Relaxed surfaces of Fe2Co13 (P-1)

Miller indices refer to the conventional cell with roughly a = 4.3 Å, b = 5.6 Å, c = 7.5 Å, alpha = 102.9°, beta = 106.5°, gamma = 97.7°. A slab's termination, or an adsorbate's site, needn't be the most stable one. Unless it was free, the lattice is the bulk crystal's, which may come from another functional.

A (-113) slab (78 Co and 12 Fe atoms, net moment 176.4 μB), relaxed in r2SCAN:
90
Lattice="6.5734 0 0 -2.35 12.2666 0 0 0 24.3755" pbc="T T F"
Fe 2.597 0.627 7.095
Co 4.604 2.265 7.136
Co 2.341 3.109 7.115
Co 0.022 3.902 7.097
Co 4.249 4.742 7.117
Co 1.915 5.541 7.146
Fe 2.691 12.027 7.069
Co 0.303 1.47 7.174
Co -0.443 6.331 7.158
Co 3.77 7.146 7.153
Co 1.402 7.967 7.152
Co -0.948 8.77 7.162
Co 3.267 9.56 7.186
Co 0.878 10.403 7.19
Co -1.509 11.196 7.204
Co 3.326 1.863 9.13
Fe 1.041 2.717 9.09
Fe 5.214 3.579 9.056
Co 2.872 4.422 9.081
Co 0.541 5.251 9.096
Co 4.753 6.084 9.105
Co 2.38 6.892 9.09
Co 0.018 7.7 9.105
Co 4.25 8.483 9.132
Co 1.397 0.237 9.193
Co 5.636 1.041 9.158
Co 1.875 9.293 9.153
Co -0.481 10.102 9.164
Co 3.737 10.894 9.179
Co 1.398 11.712 9.178
Co 3.739 3.24 11.135
Co 1.39 4.067 11.147
Co 5.632 4.886 11.145
Fe 3.305 5.723 11.142
Co 4.217 0.811 11.192
Co 1.884 1.611 11.183
Co 6.105 2.431 11.156
Fe 0.913 6.573 11.153
Co -1.41 7.399 11.156
Co 2.836 8.222 11.162
Co 0.485 9.04 11.176
Co -1.88 9.842 11.167
Co 2.336 10.657 11.192
Co 0.003 11.451 11.206
Co 4.216 12.26 11.206
Co 2.803 0.554 13.22
Co 0.451 1.373 13.192
Co 4.692 2.173 13.184
Co 2.342 2.99 13.17
Co -0.018 3.8 13.169
Co 4.222 4.593 13.184
Co 1.865 5.409 13.209
Co -0.5 6.211 13.199
Co 3.723 7.029 13.213
Co 1.394 7.852 13.22
Fe -0.929 8.677 13.222
Fe 3.253 9.528 13.233
Co 0.927 10.365 13.23
Co -1.405 11.184 13.228
Co 2.819 12.011 13.241
Co 5.582 1.121 15.246
Co 3.272 1.943 15.217
Co 0.937 2.747 15.183
Co 5.16 3.538 15.197
Co 2.821 4.357 15.196
Co 0.466 5.149 15.212
Co 4.683 5.958 15.222
Co 2.308 6.767 15.243
Fe 1.294 0.268 15.286
Co -0.033 7.551 15.271
Co 4.178 8.359 15.286
Co 1.805 9.167 15.27
Co -0.557 10 15.28
Co 3.686 10.829 15.294
Fe 1.345 11.671 15.32
Co 4.304 0.719 17.24
Co 2.032 1.514 17.201
Co 1.494 4.055 17.171
Co -0.893 4.848 17.185
Co 3.291 5.691 17.19
Co 0.933 6.481 17.214
Co 5.157 7.283 17.224
Co 2.789 8.105 17.222
Co 0.428 8.92 17.217
Co 4.643 9.71 17.229
Fe -0.262 2.357 17.28
Fe 3.867 3.224 17.307
Co 2.309 10.509 17.258
Co -0.037 11.348 17.279
Co 4.217 12.142 17.26

A (02-3) slab (78 Co and 12 Fe atoms, net moment 176.2 μB), relaxed in r2SCAN:
90
Lattice="4.3021 0 0 2.1126 18.7538 0 0 0 24.3696" pbc="T T F"
Fe 2.036 13.756 6.985
Co 2.168 1.208 7.125
Co 4.334 2.454 7.14
Co 2.087 3.723 7.135
Fe 4.192 4.998 7.053
Co 2.12 11.211 7.137
Co 4.233 12.474 7.14
Co 2.06 6.272 7.184
Co 4.244 7.524 7.173
Co 2.098 8.746 7.154
Co 4.267 9.999 7.155
Co 4.194 15.009 7.185
Co 2.077 16.268 7.188
Co 4.237 17.478 7.17
Co 6.402 18.735 7.174
Co 0.753 1.213 9.11
Fe 2.871 2.521 9.051
Co 0.685 3.806 9.128
Co 4.964 6.282 9.149
Co 2.831 7.521 9.148
Co 4.993 8.739 9.106
Co 2.871 9.975 9.112
Co 4.995 11.236 9.103
Fe 2.834 12.509 9.111
Co 4.981 13.795 9.143
Co 2.825 17.49 9.147
Co 4.984 18.707 9.108
Co 2.823 5.055 9.152
Co 2.813 15.037 9.154
Co 4.964 16.268 9.157
Co 1.378 2.551 11.145
Fe 1.378 10.03 11.136
Fe 3.557 1.259 11.16
Co 3.544 3.802 11.171
Co 1.391 5.034 11.164
Co 3.548 6.272 11.185
Co 1.393 7.493 11.153
Co 3.558 8.745 11.159
Co 3.515 11.286 11.173
Co 5.659 12.546 11.172
Co 3.526 13.782 11.181
Co 5.681 15.021 11.185
Co 3.533 16.256 11.17
Co 5.706 17.49 11.169
Co 3.536 18.752 11.153
Co 4.249 0.059 13.217
Co 2.08 1.321 13.2
Co 4.252 2.555 13.2
Co 2.105 3.789 13.184
Co 4.259 5.029 13.189
Co 2.126 6.265 13.198
Co 4.271 7.525 13.197
Fe 2.105 8.781 13.233
Co 4.227 10.066 13.21
Co 2.09 11.317 13.216
Co 4.237 12.539 13.185
Co 2.092 13.777 13.206
Co 4.241 15.009 13.199
Co 2.105 16.26 13.224
Fe 4.229 17.552 13.21
Co 0.659 1.321 15.223
Co 2.822 2.543 15.213
Co 0.67 3.774 15.215
Co 2.805 5.015 15.226
Co 4.954 11.29 15.222
Co 2.822 12.529 15.221
Co 4.962 13.755 15.217
Co 2.798 15.005 15.242
Co 2.802 0.103 15.262
Fe 4.951 6.302 15.259
Co 2.79 7.574 15.267
Co 4.914 8.836 15.257
Co 2.793 10.071 15.264
Fe 4.915 16.29 15.319
Co 2.73 17.598 15.259
Co 1.383 0.076 17.196
Co 3.549 1.333 17.2
Co 1.406 2.543 17.182
Co 3.592 3.801 17.184
Co 3.552 6.337 17.23
Co 1.363 7.6 17.233
Co 3.518 8.812 17.214
Co 1.385 10.065 17.216
Co 3.542 11.287 17.197
Co 1.424 12.538 17.186
Co 5.699 15.088 17.235
Co 3.451 16.357 17.23
Co 5.617 17.603 17.244
Fe 3.593 13.813 17.317
Fe 1.447 5.055 17.385

A (120) slab (78 Co and 12 Fe atoms, net moment 176 μB), relaxed in r2SCAN:
90
Lattice="7.4884 0 0 -1.1875 10.7838 0 0 0 24.3822" pbc="T T F"
Fe 2.583 5.792 7
Fe 2.522 1.448 7.087
Co 1.274 3.595 7.144
Co 1.314 7.922 7.143
Co 0.048 10.046 7.138
Co 0.007 1.429 7.155
Co 5.038 1.466 7.189
Co 3.806 3.629 7.199
Co 6.287 3.605 7.172
Co 0.044 5.745 7.156
Co 5.076 5.779 7.179
Co 3.823 7.95 7.194
Co 6.311 7.912 7.168
Co 2.611 10.078 7.162
Co 5.07 10.081 7.174
Co 1.265 0.711 9.113
Co 6.28 0.725 9.134
Co 0.027 2.844 9.106
Fe 1.306 5.016 9.122
Co 6.276 5.017 9.138
Co 0.046 7.168 9.112
Co 2.592 7.193 9.144
Co 6.286 9.338 9.114
Fe 1.349 9.366 9.079
Co 3.805 0.757 9.169
Co 2.579 2.882 9.154
Co 5.052 2.88 9.16
Co 3.838 5.049 9.159
Co 5.074 7.197 9.155
Co 3.861 9.363 9.156
Co -1.148 10.764 11.143
Co 2.562 0.014 11.193
Co 6.279 2.148 11.158
Fe 1.324 2.169 11.155
Co 3.828 2.166 11.188
Co 0.059 4.299 11.159
Co 2.586 4.334 11.196
Co 5.069 4.311 11.171
Co 6.314 6.441 11.154
Co 1.355 6.478 11.178
Co 3.833 6.465 11.186
Fe 0.087 8.615 11.175
Co 2.622 8.625 11.178
Co 5.077 8.611 11.174
Co 3.859 10.78 11.174
Fe 0.073 1.411 13.228
Co 2.606 1.432 13.224
Co 5.057 1.414 13.194
Co 1.357 3.6 13.239
Co 3.839 3.584 13.208
Co 6.324 3.566 13.189
Fe 0.123 5.749 13.207
Co 5.076 5.739 13.204
Co 2.621 5.753 13.208
Co 1.383 7.923 13.228
Co 3.865 7.899 13.196
Co 6.343 7.886 13.205
Co 5.112 10.03 13.186
Co 0.15 10.065 13.223
Co 2.629 10.053 13.211
Co 3.833 0.7 15.222
Co 6.306 0.698 15.228
Co 5.08 2.823 15.213
Co 2.605 2.855 15.248
Co 3.837 5.001 15.226
Co 2.624 7.167 15.227
Co 5.106 7.171 15.238
Co 1.422 9.347 15.245
Co 3.86 9.315 15.223
Co 1.37 0.736 15.276
Co 0.132 2.869 15.269
Co 1.412 5.026 15.269
Fe 6.349 4.998 15.304
Co 0.164 7.196 15.27
Fe 6.391 9.348 15.26
Co 3.847 2.114 17.194
Co 1.389 2.151 17.227
Co 0.161 4.318 17.244
Co 2.628 4.283 17.208
Co 5.086 4.286 17.22
Co 3.875 6.414 17.188
Co 6.383 6.441 17.239
Co 1.387 6.452 17.214
Co 0.165 8.619 17.226
Co 2.622 8.585 17.203
Co 3.892 10.735 17.183
Co -1.065 10.769 17.238
Co 1.411 10.759 17.211
Fe 6.363 2.132 17.295
Fe 5.114 8.572 17.382

A (2-10) slab (78 Co and 12 Fe atoms, net moment 176 μB), relaxed in r2SCAN:
90
Lattice="7.4884 0 0 3.6725 10.7922 0 0 0 24.3765" pbc="T T F"
Co 2.479 -0.001 7.121
Co 3.694 2.14 7.125
Fe 4.911 4.261 7.085
Fe 6.2 6.503 7.105
Co 4.886 8.649 7.131
Co 6.211 2.102 7.207
Co 1.212 2.164 7.168
Co 2.401 4.336 7.161
Co 7.431 4.295 7.201
Co 3.667 6.489 7.16
Co 8.692 6.48 7.196
Co 7.459 8.65 7.176
Co 9.925 8.619 7.174
Co 3.672 10.782 7.184
Co 8.674 10.763 7.178
Co 1.216 0.753 9.12
Fe 3.766 0.753 9.093
Co 2.458 2.91 9.09
Co 3.697 5.053 9.098
Co 2.455 7.198 9.149
Co 4.923 7.192 9.119
Fe 6.165 9.326 9.074
Co 3.664 9.358 9.125
Co 6.275 0.706 9.171
Co 5.017 2.887 9.158
Co 7.483 2.863 9.163
Co 6.227 5.018 9.17
Co 8.707 5.031 9.16
Co 7.464 7.163 9.183
Co 8.724 9.322 9.151
Co 2.496 1.443 11.146
Co 3.707 7.936 11.139
Co 4.947 10.093 11.131
Co 5.022 1.421 11.201
Co 7.512 1.449 11.177
Co 1.238 3.6 11.166
Fe 3.734 3.577 11.163
Co 6.273 3.585 11.194
Co 2.462 5.771 11.165
Fe 4.992 5.777 11.183
Co 7.498 5.752 11.194
Co 6.234 7.911 11.182
Co 8.712 7.903 11.176
Co 7.458 10.056 11.176
Co 9.948 10.069 11.176
Co 0.028 0.017 13.182
Fe 2.567 0.025 13.213
Co 5.063 0.003 13.21
Co 1.279 2.181 13.175
Co 3.805 2.16 13.23
Co 6.278 2.153 13.2
Co 2.515 4.339 13.2
Co 5.027 4.302 13.246
Co 7.514 4.325 13.201
Co 3.739 6.483 13.194
Co 6.266 6.458 13.237
Co 8.75 6.492 13.2
Fe 4.982 8.617 13.194
Co 7.512 8.623 13.211
Co 9.964 8.642 13.182
Co 1.284 0.715 15.218
Co 6.306 0.739 15.214
Co 7.515 2.896 15.205
Co 8.737 5.072 15.225
Co 2.509 7.231 15.193
Co 7.519 7.197 15.228
Co 3.746 9.376 15.206
Co 8.754 9.363 15.216
Co 3.843 0.692 15.287
Fe 2.535 2.849 15.283
Co 5.085 2.849 15.257
Co 6.31 5.036 15.252
Fe 3.808 5.068 15.302
Co 5.051 7.203 15.258
Co 6.277 9.342 15.278
Co 5.089 1.438 17.209
Co 7.579 1.5 17.169
Co 1.299 3.632 17.199
Co 6.301 3.613 17.192
Co 2.514 5.745 17.2
Co 5.087 5.746 17.245
Co 7.537 5.775 17.202
Co 6.307 7.905 17.216
Co 8.77 7.914 17.181
Co 7.573 10.058 17.215
Co 10.031 10.1 17.175
Co 2.607 1.462 17.252
Co 3.822 3.603 17.255
Fe 3.774 7.891 17.271
Fe 5.063 10.134 17.291
